Relaxed structures: Fm-3m Pt(111) on Cmcm TaB(001)

12 cells of Pt(111) on 6 of TaB(001), with [01-1] along [010]; the film is strained by +3.8% and +1.9% in the plane and −3.4% along its normal. The learned potential PET-MAD placed the film on the substrate, for up to three pairs of terminations. DFT then relaxed up to 6 Å on each side of the interface, with the rest of the substrate held and the rest of the film rigid, and the same atoms of each slab alone.

The interface (B48Pt72Ta48), relaxed in r2SCAN+rVV10:
168
Lattice="0 8.6635 0 -9.8186 0 0 0 0 38.4" pbc="T T F"
Ta -6.546 1.196 7.21
Ta -3.273 1.196 7.21
Ta 0 1.196 7.21
Ta -8.182 5.528 7.21
Ta -4.909 5.528 7.21
Ta -1.636 5.528 7.21
B -9.817 3.909 7.267
B -6.545 3.909 7.267
B -3.272 3.909 7.267
B -8.181 8.241 7.267
B -4.908 8.241 7.267
B -1.635 8.241 7.267
Ta -8.181 3.066 8.701
Ta -4.908 3.066 8.701
Ta -1.635 3.066 8.701
Ta -6.545 7.398 8.701
Ta -3.272 7.398 8.701
Ta 0.001 7.398 8.701
B -8.183 0.549 8.779
B -4.91 0.549 8.779
B -1.637 0.549 8.779
B -6.546 4.881 8.779
B -3.273 4.881 8.779
B -0.001 4.881 8.779
Ta -6.546 1.261 10.325
Ta -3.273 1.261 10.325
Ta 0 1.261 10.325
B -6.546 3.812 10.334
B -3.273 3.812 10.334
B 0 3.812 10.334
Ta -8.183 5.593 10.325
Ta -4.91 5.593 10.325
Ta -1.637 5.593 10.325
B -8.182 8.144 10.334
B -4.91 8.144 10.334
B -1.637 8.144 10.334
B -8.182 0.522 11.899
B -4.909 0.522 11.899
B -1.636 0.522 11.899
Ta -8.182 3.071 11.899
Ta -4.909 3.071 11.899
Ta -1.636 3.071 11.899
B -6.546 4.854 11.899
B -3.273 4.854 11.899
B 0 4.854 11.899
Ta -6.546 7.402 11.899
Ta -3.273 7.402 11.899
Ta 0 7.402 11.899
Ta -6.543 1.263 13.471
Ta -3.272 1.261 13.478
Ta -0.002 1.26 13.464
B -6.548 3.811 13.48
B -3.276 3.811 13.479
B -0.002 3.816 13.479
Ta -8.182 5.593 13.467
Ta -4.913 5.594 13.478
Ta -1.641 5.596 13.474
B -8.182 8.146 13.481
B -4.909 8.141 13.486
B -1.638 8.141 13.484
B -8.182 0.527 15.034
B -1.637 0.522 15.046
B -6.549 4.855 15.049
B -0.005 4.859 15.037
B -4.909 0.531 15.055
Ta -8.185 3.072 15.055
Ta -4.915 3.072 15.062
Ta -1.639 3.075 15.06
B -3.28 4.861 15.052
Ta -6.549 7.408 15.063
Ta -3.273 7.406 15.074
Ta 0 7.406 15.059
Ta -6.546 1.271 16.63
Ta -0.004 1.27 16.59
B -3.283 3.781 16.635
B -0.004 3.794 16.643
Ta -8.182 5.598 16.602
Ta -1.647 5.609 16.645
Ta -3.256 1.262 16.654
B -6.546 3.785 16.662
Ta -4.935 5.598 16.652
B -8.187 8.126 16.652
B -4.912 8.121 16.674
B -1.639 8.111 16.671
B -8.175 0.504 18.112
B -4.891 0.55 18.129
B -0.014 4.827 18.102
B -3.303 4.86 18.071
B -1.673 0.499 18.17
Ta -8.19 3.084 18.223
Ta -1.649 3.107 18.236
B -6.514 4.834 18.184
Ta -9.807 7.409 18.243
Ta -4.891 3.038 18.264
Ta -6.565 7.413 18.253
Ta -3.318 7.381 18.314
Pt -9.769 1.181 19.372
Pt -8.277 5.515 19.43
Pt -6.799 1.304 19.604
Pt -1.235 5.575 19.725
Pt -3.632 4.547 20.101
Pt -4.359 0.494 20.183
Pt -6.282 3.927 20.283
Pt -5.257 6.606 20.299
Pt -1.852 8.165 20.313
Pt -2.342 2.187 20.519
Pt -9.647 3.493 20.536
Pt -8.169 7.898 20.465
Pt -2.957 6.476 22.24
Pt -5.334 2.174 22.251
Pt -0.547 5.164 22.433
Pt -7.813 6.287 22.433
Pt -7.751 0.847 22.464
Pt -7.851 3.553 22.494
Pt -5.35 5.004 22.529
Pt -0.322 7.873 22.464
Pt -5.473 7.969 22.515
Pt -2.946 0.554 22.586
Pt -0.487 1.989 22.552
Pt -2.926 3.675 22.584
Pt -1.274 0.641 24.716
Pt -6.156 0.722 24.677
Pt -8.653 2.124 24.708
Pt -3.746 2.125 24.655
Pt -6.183 3.539 24.672
Pt -1.26 3.578 24.699
Pt -8.682 5.018 24.678
Pt -3.721 5.052 24.697
Pt -6.207 6.449 24.686
Pt -1.311 6.479 24.666
Pt -3.754 7.846 24.709
Pt -8.595 7.91 24.665
Pt -9.455 0.68 26.855
Pt -4.546 0.68 26.855
Pt -7 2.124 26.855
Pt -2.091 2.124 26.855
Pt -9.455 3.568 26.855
Pt -4.546 3.568 26.855
Pt -7 5.012 26.855
Pt -2.091 5.012 26.855
Pt -9.455 6.456 26.855
Pt -4.546 6.456 26.855
Pt -7 7.9 26.855
Pt -2.091 7.9 26.855
Pt -7.806 0.682 29.024
Pt -2.896 0.682 29.024
Pt -5.351 2.126 29.024
Pt -0.442 2.126 29.024
Pt -7.806 3.57 29.024
Pt -2.896 3.57 29.024
Pt -5.351 5.014 29.024
Pt -0.442 5.014 29.024
Pt -7.806 6.458 29.024
Pt -2.896 6.458 29.024
Pt -5.351 7.902 29.024
Pt -0.442 7.902 29.024
Pt -6.158 0.685 31.232
Pt -1.248 0.685 31.232
Pt -8.612 2.129 31.232
Pt -3.703 2.129 31.232
Pt -6.158 3.573 31.232
Pt -1.248 3.573 31.232
Pt -8.612 5.017 31.232
Pt -3.703 5.017 31.232
Pt -6.158 6.461 31.232
Pt -1.248 6.461 31.232
Pt -8.612 7.905 31.232
Pt -3.703 7.905 31.232

The strained slab of Fm-3m Pt(111) alone (Pt72), relaxed in r2SCAN+rVV10:
72
Lattice="0 8.6635 0 -9.8186 0 0 0 0 24" pbc="T T F"
Pt -9.522 0.65 6.571
Pt -4.614 0.65 6.572
Pt -7.068 2.094 6.572
Pt -2.158 2.092 6.572
Pt -9.522 3.538 6.572
Pt -4.613 3.537 6.572
Pt -7.068 4.983 6.572
Pt -2.158 4.983 6.572
Pt -9.523 6.426 6.571
Pt -4.614 6.425 6.572
Pt -7.069 7.87 6.571
Pt -2.159 7.87 6.571
Pt -7.87 0.647 8.777
Pt -2.961 0.646 8.777
Pt -5.414 2.091 8.777
Pt -0.505 2.091 8.777
Pt -7.868 3.535 8.777
Pt -2.959 3.534 8.776
Pt -5.414 4.978 8.777
Pt -0.505 4.978 8.777
Pt -7.869 6.423 8.777
Pt -2.961 6.422 8.777
Pt -5.415 7.866 8.776
Pt -0.506 7.866 8.777
Pt -6.223 0.645 10.929
Pt -1.314 0.645 10.929
Pt -8.678 2.089 10.93
Pt -3.768 2.089 10.93
Pt -6.223 3.533 10.93
Pt -1.313 3.532 10.93
Pt -8.677 4.976 10.93
Pt -3.768 4.976 10.93
Pt -6.223 6.42 10.929
Pt -1.314 6.42 10.929
Pt -8.678 7.864 10.929
Pt -3.769 7.864 10.929
Pt -9.489 0.644 13.087
Pt -4.58 0.644 13.087
Pt -7.034 2.088 13.087
Pt -2.125 2.088 13.087
Pt -9.489 3.532 13.087
Pt -4.58 3.532 13.087
Pt -7.034 4.976 13.087
Pt -2.125 4.976 13.087
Pt -9.489 6.42 13.087
Pt -4.58 6.42 13.087
Pt -7.034 7.864 13.087
Pt -2.125 7.864 13.087
Pt -7.84 0.647 15.257
Pt -2.931 0.647 15.257
Pt -5.385 2.091 15.257
Pt -0.476 2.091 15.257
Pt -7.84 3.535 15.257
Pt -2.931 3.535 15.257
Pt -5.385 4.978 15.257
Pt -0.476 4.978 15.257
Pt -7.84 6.422 15.257
Pt -2.931 6.422 15.257
Pt -5.385 7.866 15.257
Pt -0.476 7.866 15.257
Pt -6.192 0.65 17.465
Pt -1.282 0.65 17.465
Pt -8.646 2.094 17.465
Pt -3.737 2.094 17.465
Pt -6.192 3.537 17.465
Pt -1.282 3.537 17.465
Pt -8.646 4.981 17.465
Pt -3.737 4.981 17.465
Pt -6.192 6.425 17.465
Pt -1.282 6.425 17.465
Pt -8.646 7.869 17.465
Pt -3.737 7.869 17.465
